Relaxed structures from a DFT study of an O vacancy near the interface of HfO2/SiO2 on Si(001)

They can include metastable forms and reference structures, such as a clean host or a free molecule. Learned potentials proposed many of the starting structures, and made any amorphous part.

A periodic cell (H4Hf33O129Si122, charge +1, net moment 1 μB), relaxed in HSE06:
288
Lattice="10.8885 0 0 0 10.8885 0 1.0762 -0.3654 37.9438" pbc="T T T"
O 2.857 2.734 0.155
O 8.322 8.12 0.215
Si 4.037 3.855 0.273
Si 9.47 9.266 0.258
Si 1.602 1.731 0.416
Si 2.015 7.058 0.359
Si 4.109 9.399 0.413
Si 7.211 6.972 0.493
Si 7.52 1.803 0.559
Si 9.187 3.584 0.607
Si 0.255 8.156 1.536
Si 2.84 0.065 1.617
Si 5.684 2.793 1.643
Si 8.498 0.029 1.706
Si 3.041 5.475 1.706
Si 5.642 8.207 1.733
Si 0.112 2.776 1.847
Si 8.322 5.395 1.798
Si 4.282 1.398 2.972
Si 9.796 6.812 2.993
Si 1.536 9.549 2.992
Si 7.042 9.59 3.036
Si 6.932 4.12 3.149
Si 1.571 4.178 3.061
Si 4.349 6.821 3.117
Si 9.791 1.312 3.186
Si 5.644 0.052 4.375
Si 8.359 2.732 4.428
Si 2.944 2.766 4.369
Si 0.228 5.515 4.434
Si 2.924 8.214 4.375
Si 8.416 8.191 4.36
Si 0.27 -0.026 4.486
Si 5.657 5.493 4.522
Si 1.619 1.404 5.781
Si 6.991 1.396 5.773
Si 4.266 4.116 5.794
Si 9.741 4.121 5.765
Si 1.578 6.88 5.774
Si 7.067 6.865 5.795
Si 9.745 9.529 5.786
Si 4.294 9.574 5.752
Si 8.38 0.038 7.1
Si 0.227 2.766 7.122
Si 5.656 2.772 7.132
Si 2.925 5.512 7.121
Si 5.673 8.228 7.125
Si 2.966 0.054 7.153
Si 8.406 5.486 7.156
Si 0.22 8.201 7.156
Si 4.323 1.431 8.513
Si 9.734 1.4 8.47
Si 7.022 4.12 8.502
Si 1.57 4.165 8.476
Si 4.301 6.854 8.482
Si 9.755 6.853 8.527
Si 1.579 9.575 8.5
Si 7.04 9.594 8.482
Si 11.072 0.032 9.839
Si 5.718 0.085 9.844
Si 2.953 2.834 9.823
Si 5.656 5.492 9.846
Si 8.388 2.752 9.859
Si 11.117 5.498 9.875
Si 2.959 8.226 9.855
Si 8.386 8.24 9.857
Si 1.563 1.451 11.091
Si 9.738 4.132 11.206
Si 1.581 6.88 11.228
Si 7.001 6.88 11.181
Si 4.367 9.61 11.162
Si 7.061 1.398 11.279
Si 4.308 4.158 11.252
Si 9.718 9.59 11.272
Si 2.982 0.149 12.387
Si 11.104 2.724 12.511
Si 8.368 5.535 12.515
Si 5.692 2.784 12.604
Si 2.964 5.569 12.603
Si 11.112 8.24 12.605
Si 5.7 8.268 12.571
Si 8.365 0.019 12.72
Si 1.579 4.12 13.825
Si 1.671 9.712 13.754
Si 4.347 1.343 13.904
Si 7.021 4.207 13.926
Si 9.714 6.857 13.934
Si 9.785 1.407 13.998
Si 4.252 7.037 13.961
Si 7.008 9.518 14.133
Si 2.749 2.545 15.094
Si 10.885 5.227 15.118
Si 0.608 0.306 15.206
Si 8.632 3.052 15.197
Si 5.825 5.839 15.165
Si 3.278 8.844 15.203
Si 5.118 10.433 15.234
Si 8.18 7.864 15.448
O 1.649 1.501 15.7
O 9.773 4.134 15.71
O 6.99 6.788 15.8
H 0.75 5.874 16.213
O 7.87 2.355 16.476
O 4.921 5.333 16.457
H 5.395 -0.006 16.628
O 3.315 3.224 16.628
O 11.236 10.335 16.574
O 2.49 8.687 16.664
O 8.858 8.17 16.915
Si 4.627 4.148 17.457
Si 1.285 9.387 17.52
O 6.022 3.519 17.923
O 0.783 3.894 17.943
Si 7.527 2.787 17.997
O 9.926 5.976 17.952
Si 2.299 3.384 18.088
O 11.194 8.268 18.149
Si 9.734 7.575 18.153
O 8.845 3.646 18.438
O 3.489 4.405 18.605
Si 10.229 4.518 18.581
O 2.515 1.95 18.702
O 1.961 10.264 18.694
O 7.251 1.551 18.965
Si 1.968 0.711 19.605
O 8.973 7.827 19.577
O 11.336 1.171 19.922
O 10.565 4.658 20.131
O 6.56 10.105 20.054
Si 7.37 0.616 20.293
O 8.972 0.364 20.488
O 2.865 0.555 20.907
Si 10.285 1.03 21.12
Si 9.159 8.003 21.178
O 5.098 4.124 21.342
O 7.787 4.273 21.31
O 6.405 6.567 21.371
Hf 5.894 8.798 21.37
O 4.059 8.143 21.54
O 3.068 5.739 21.59
O 10.311 8.96 21.589
O 6.898 1.309 21.654
Si 6.417 4.979 21.692
Hf 9.726 4.465 21.87
O 10.046 2.428 21.966
O 9.27 6.572 21.99
O 7.824 8.54 22.048
Si 3.698 4.358 22.114
O 1.493 7.724 22.12
O 2.708 3.113 22.151
Si 2.964 7.209 22.261
O 10.945 0.252 22.38
O 5.237 10.294 22.602
Hf 3.133 0.993 22.831
Hf 0.657 9.217 23.139
O 11.261 4.79 23.191
O 2.56 9.926 23.328
O 6.416 5.084 23.392
Hf 7.653 6.85 23.389
Hf 6.525 0.978 23.58
O 4.73 1.941 23.703
O 1.588 1.757 23.799
O 3.763 4.645 23.753
O 8.796 4.955 23.94
O 3.371 7.262 23.934
O 5.853 7.685 23.9
Hf 10.452 1.48 24.034
O 8.459 1.863 24.086
Hf 1.84 3.77 24.216
Hf 4.415 9.288 24.241
O 11.487 7.773 24.654
Hf 7.499 3.547 24.847
Hf 10.439 5.989 24.786
O 8.833 7.53 24.804
O 10.671 10.533 24.775
Hf 4.987 5.929 24.852
O 6.218 10.144 24.892
O 3.707 0.27 25.174
O 10.996 3.072 25.288
O 1.394 5.453 25.491
O 5.603 4.052 25.646
O 6.551 1.604 25.673
Hf 4.577 2.2 25.902
O 2.712 2.989 25.92
Hf 2.148 7.304 25.987
O 6.752 6.213 26.069
O 3.699 8.709 26.089
O 3.791 6.002 26.422
O 9.783 5.967 26.633
O 8.598 9.727 26.556
O 7.932 3.64 26.838
Hf 8.293 7.576 26.807
Hf 10.504 10.397 26.821
Hf 6.785 10.602 26.768
O 1.455 0.743 26.899
O 1.246 9.068 26.9
O 9.935 1.432 27.026
Hf 2.993 10.412 26.975
Hf 0.93 2.678 27.188
O 4.74 0.684 27.418
O 6.504 8.708 27.551
Hf 6.493 4.814 27.681
O 5.011 3.31 27.996
O 1.954 6.879 28.053
O 9.92 7.885 28.077
O 7.319 1.009 28.247
O 10.363 3.888 28.208
Hf 8.833 2.462 28.344
O 2.279 3.731 28.331
O 7.939 6.116 28.441
Hf 3.312 5.465 28.451
Hf 9.882 5.808 28.777
O 5.199 6.244 28.759
O 2.732 9.653 28.928
O 10.598 10.292 28.887
Hf 11.684 8.47 29.005
Hf 5.632 1.746 29.183
O 0.914 1.839 29.36
O 7.236 3.427 29.361
Hf 5.768 8.196 29.374
O 5.436 10.379 29.676
O 3.742 1.447 29.884
O 11.069 6.861 30.105
Hf 2.362 2.905 30.218
O 9.254 1.875 30.251
O 2.994 5.029 30.354
O 7.36 8.1 30.387
Hf 3.645 10.302 30.533
Hf 10.867 0.464 30.592
O 9.498 4.645 30.749
O 4.407 8.38 30.866
O 11.719 9.314 30.901
O 5.808 2.499 31.211
Hf 7.883 3.215 31.359
O 1.932 0.814 31.602
O 1.043 3.693 31.605
Si 7.696 8.359 31.945
Si 10.556 4.472 31.953
O 3.46 3.319 32.101
O 7.07 4.896 32.094
O 2.39 7.167 32.243
O 9.156 7.802 32.208
Hf 11.142 7.82 32.162
O 9.85 0.098 32.279
O 7.457 9.912 32.289
Hf 2.5 5.149 32.448
Si 4.813 2.557 32.507
O 7.762 1.676 32.589
O 11.222 5.773 32.624
O 3.217 9.795 32.669
O 6.492 7.557 32.78
Si 8.372 0.227 32.908
O 4.259 1.062 32.856
Hf 4.059 7.9 32.95
Si 2.743 0.431 32.982
O 4.729 5.906 32.955
O 9.779 3.547 33.064
Si 6.376 5.901 33.112
O 5.423 3.265 33.84
O 11.18 8.686 33.937
O 1.94 0.735 34.313
O 2.432 5.191 34.407
O 8.215 0.047 34.53
O 7.186 5.806 34.523
Si 9.987 3.399 34.721
O 3.412 7.6 34.802
O 11.508 2.837 35.075
O 8.791 2.47 35.236
O 3.482 2.5 35.331
O 9.628 4.868 35.282
O 9.264 7.425 35.256
Si 1.956 1.911 35.442
Si 5.103 2.767 35.375
Si 2.444 6.44 35.432
Si 10.752 8.11 35.372
O 6.193 1.553 35.536
Si 8.488 6.023 35.483
Si 7.802 1.221 35.557
O 11.829 6.964 35.735
O 5.425 3.785 36.611
O 10.803 9.2 36.605
O 1.873 1.237 36.913
O 2.883 5.896 36.9
O 7.878 5.975 36.987
O 8.161 0.782 37.061
H 5.831 9.61 37.148
H 10.742 3.643 37.22
O 4.099 7.906 37.886

A periodic cell (H4Hf33O130Si122), relaxed in r2SCAN:
289
Lattice="10.8885 0 0 0 10.8885 0 1.0762 -0.3654 37.9438" pbc="T T T"
O 2.845 2.716 0.123
O 8.311 8.096 0.179
Si 9.456 9.252 0.244
Si 4.026 3.841 0.269
Si 1.585 1.717 0.4
Si 1.998 7.032 0.353
Si 4.096 9.371 0.397
Si 7.506 1.783 0.542
Si 7.196 6.953 0.48
Si 9.177 3.566 0.582
Si 0.238 8.133 1.523
Si 2.821 0.037 1.595
Si 5.67 2.766 1.631
Si 8.479 0.007 1.694
Si 3.023 5.451 1.702
Si 5.627 8.181 1.723
Si 0.096 2.752 1.835
Si 8.305 5.37 1.782
Si 4.266 1.365 2.958
Si 9.781 6.782 2.982
Si 1.524 9.517 2.982
Si 7.028 9.561 3.028
Si 1.555 4.146 3.054
Si 6.922 4.088 3.142
Si 4.337 6.792 3.112
Si 9.777 1.283 3.176
Si 5.625 0.016 4.368
Si 2.924 2.728 4.36
Si 8.344 2.694 4.427
Si 0.21 5.479 4.427
Si 2.908 8.178 4.373
Si 8.399 8.156 4.353
Si 5.641 5.455 4.518
Si 0.252 10.826 4.478
Si 1.602 1.363 5.775
Si 6.976 1.352 5.771
Si 4.246 4.071 5.789
Si 9.728 4.081 5.763
Si 1.563 6.835 5.772
Si 7.053 6.826 5.791
Si 4.28 9.533 5.751
Si 9.729 9.488 5.783
Si 2.947 0.01 7.149
Si 8.357 -0.013 7.105
Si 0.21 2.719 7.122
Si 5.632 2.722 7.128
Si 2.906 5.462 7.125
Si 5.658 8.182 7.127
Si 8.388 5.442 7.153
Si 11.089 8.151 7.154
Si 4.309 1.373 8.517
Si 9.712 1.353 8.469
Si 1.557 4.107 8.486
Si 6.994 4.075 8.49
Si 4.29 6.801 8.485
Si 9.739 6.8 8.531
Si 1.565 9.522 8.491
Si 7.022 9.538 8.499
Si 11.053 -0.027 9.825
Si 8.344 2.701 9.846
Si 2.95 2.778 9.835
Si 5.688 0.02 9.864
Si 5.644 5.44 9.857
Si 11.093 5.436 9.882
Si 2.946 8.174 9.851
Si 8.363 8.17 9.876
Si 1.556 1.374 11.075
Si 9.678 4.077 11.196
Si 1.58 6.816 11.216
Si 6.983 6.809 11.224
Si 4.346 9.534 11.195
Si 7.023 1.355 11.285
Si 4.313 4.101 11.273
Si 9.703 9.531 11.267
Si 2.959 0.08 12.409
Si 11.057 2.651 12.438
Si 2.961 5.514 12.606
Si 8.332 5.452 12.58
Si 5.674 8.182 12.629
Si 11.108 8.17 12.582
Si 8.327 -0.041 12.697
Si 5.675 2.726 12.66
Si 1.527 4.039 13.715
Si 1.661 9.604 13.762
Si 4.276 1.31 13.935
Si 9.78 1.322 13.937
Si 9.728 6.81 13.933
Si 7.006 4.116 14.043
Si 4.245 6.927 14.049
Si 6.998 9.481 14.155
Si 2.624 2.519 15.074
Si 10.934 5.18 15.077
Si 0.553 0.186 15.181
Si 8.725 2.962 15.205
Si 3.276 8.781 15.241
Si 5.095 10.402 15.247
Si 5.84 5.775 15.311
Si 8.238 7.846 15.46
O 1.565 1.394 15.616
O 9.842 4.081 15.687
O 7.058 6.764 15.773
H 0.84 5.811 16.154
O 3.058 3.328 16.415
O 8.187 2.182 16.54
H 5.374 -0.051 16.646
O 11.202 10.267 16.593
O 5.074 5.444 16.713
O 2.499 8.682 16.717
O 8.915 8.115 16.941
Si 1.288 9.386 17.568
O 6.479 3.605 17.837
Si 7.846 2.754 18.017
Si 2.588 3.39 17.964
O 10.029 5.934 17.979
O 1.063 3.989 18.076
Si 5.301 4.68 18.11
Si 9.785 7.525 18.189
O 11.225 8.261 18.238
O 9.215 3.5 18.513
O 2.677 1.913 18.591
O 3.825 4.225 18.637
Si 10.499 4.519 18.642
O 1.955 10.281 18.742
O 7.388 1.585 19.011
O 5.942 5.605 19.274
Si 2.066 0.79 19.567
O 8.993 7.768 19.615
O 11.449 1.32 19.91
O 6.636 10.135 19.995
O 10.728 4.784 20.211
Si 7.501 0.609 20.28
O 9.103 0.323 20.421
Si 6.372 5.245 20.795
O 2.919 0.63 20.925
Si 10.364 1.084 21.056
O 7.819 4.596 21.08
Si 9.191 8.039 21.206
Hf 5.98 8.868 21.33
O 5.266 4.215 21.425
O 6.363 6.728 21.477
O 3.23 5.813 21.629
O 10.359 9.008 21.553
O 7.062 1.245 21.687
Hf 9.714 4.516 21.816
O 10.005 2.468 21.902
O 4.126 8.29 21.873
O 7.852 8.621 22.041
O 9.323 6.633 22.07
O 1.535 7.763 22.123
O 2.845 3.19 22.183
Si 3.87 4.427 22.179
O 10.99 0.323 22.345
Si 2.993 7.237 22.344
O 5.332 10.354 22.588
Hf 3.175 1.099 22.842
O 11.283 4.845 23.146
Hf 0.673 9.286 23.108
Hf 7.571 6.693 23.302
O 2.561 10.012 23.332
Hf 6.525 0.902 23.577
O 4.902 2.043 23.64
O 1.567 1.849 23.732
O 3.808 4.694 23.825
O 6.455 5.082 23.769
O 8.843 4.892 23.93
Hf 10.409 1.585 23.956
O 8.372 2.021 24.017
O 3.314 7.262 24.026
O 5.86 7.671 24.007
Hf 4.411 9.241 24.124
Hf 1.853 3.854 24.172
O 11.433 7.851 24.626
Hf 10.404 6.049 24.728
O 10.61 10.642 24.73
O 8.706 7.462 24.787
Hf 5.019 5.98 24.95
O 6.21 10.156 24.886
Hf 7.477 3.65 24.959
O 3.722 0.407 25.115
O 10.988 3.112 25.259
O 1.359 5.51 25.468
O 6.557 1.682 25.61
O 5.586 4.083 25.833
O 2.714 3.038 25.894
Hf 4.576 2.259 25.977
Hf 2.118 7.351 25.961
O 3.688 8.778 26.019
O 6.669 6.278 26.31
O 3.73 6.047 26.493
O 8.586 9.744 26.529
O 9.773 6.009 26.609
Hf 8.266 7.576 26.784
Hf 10.484 10.448 26.77
Hf 6.774 10.614 26.763
O 1.446 0.794 26.862
O 7.98 3.749 26.867
O 1.224 9.123 26.855
Hf 2.994 10.463 26.897
O 9.917 1.481 27.012
Hf 0.927 2.729 27.138
O 4.753 0.676 27.41
O 6.466 8.774 27.575
Hf 6.458 4.844 27.811
O 1.876 6.929 28.05
O 4.994 3.262 28.07
O 9.902 7.924 28.074
O 7.325 1.048 28.215
O 10.38 3.921 28.2
O 2.275 3.779 28.31
Hf 8.854 2.501 28.359
Hf 3.247 5.54 28.46
O 7.961 6.117 28.521
Hf 9.898 5.849 28.761
O 5.166 6.258 28.831
O 2.731 9.691 28.863
O 10.579 10.347 28.864
Hf 11.654 8.524 28.976
Hf 5.64 1.717 29.231
O 0.911 1.872 29.344
O 7.244 3.438 29.385
Hf 5.736 8.227 29.383
O 5.417 10.415 29.726
O 3.72 1.458 29.883
O 11.055 6.917 30.114
Hf 2.359 2.938 30.196
O 9.262 1.898 30.261
O 2.939 5.07 30.368
O 7.337 8.122 30.381
Hf 3.578 10.316 30.511
Hf 10.871 0.498 30.576
O 9.496 4.666 30.733
O 4.352 8.393 30.853
O 11.756 9.356 30.883
O 5.806 2.507 31.226
Hf 7.889 3.241 31.374
O 1.928 0.841 31.597
O 1.029 3.689 31.612
Si 10.546 4.488 31.941
Si 7.68 8.376 31.94
O 3.456 3.341 32.09
O 7.05 4.924 32.07
Hf 11.136 7.847 32.133
O 2.362 7.187 32.249
O 9.143 7.822 32.203
O 9.851 0.1 32.266
O 7.442 9.934 32.276
Hf 2.48 5.161 32.446
Si 4.803 2.578 32.514
O 7.762 1.691 32.594
O 11.204 5.792 32.62
O 3.196 9.813 32.672
O 6.468 7.58 32.776
Si 8.372 0.237 32.898
O 4.249 1.089 32.888
O 4.7 5.919 32.939
Hf 4.029 7.922 32.946
Si 2.733 0.453 32.981
O 9.741 3.565 33.044
Si 6.348 5.92 33.097
O 5.42 3.299 33.841
O 11.171 8.702 33.921
O 1.913 0.747 34.306
O 2.412 5.178 34.407
O 8.216 0.051 34.52
O 7.16 5.811 34.507
Si 9.96 3.414 34.706
O 3.387 7.597 34.801
O 11.484 2.853 35.049
O 8.76 2.489 35.231
O 9.234 7.444 35.233
O 3.462 2.522 35.318
O 9.617 4.889 35.261
Si 1.934 1.931 35.429
Si 5.088 2.783 35.369
Si 2.416 6.431 35.428
Si 10.73 8.118 35.352
Si 7.783 1.224 35.544
O 6.171 1.555 35.52
Si 8.466 6.035 35.464
O 11.797 6.958 35.718
O 5.417 3.795 36.607
O 10.787 9.205 36.589
O 1.843 1.248 36.897
O 2.85 5.87 36.892
O 8.145 0.763 37.04
O 7.853 5.967 36.968
H 5.821 9.58 37.131
H 10.74 3.627 37.198
O 4.091 7.87 37.86
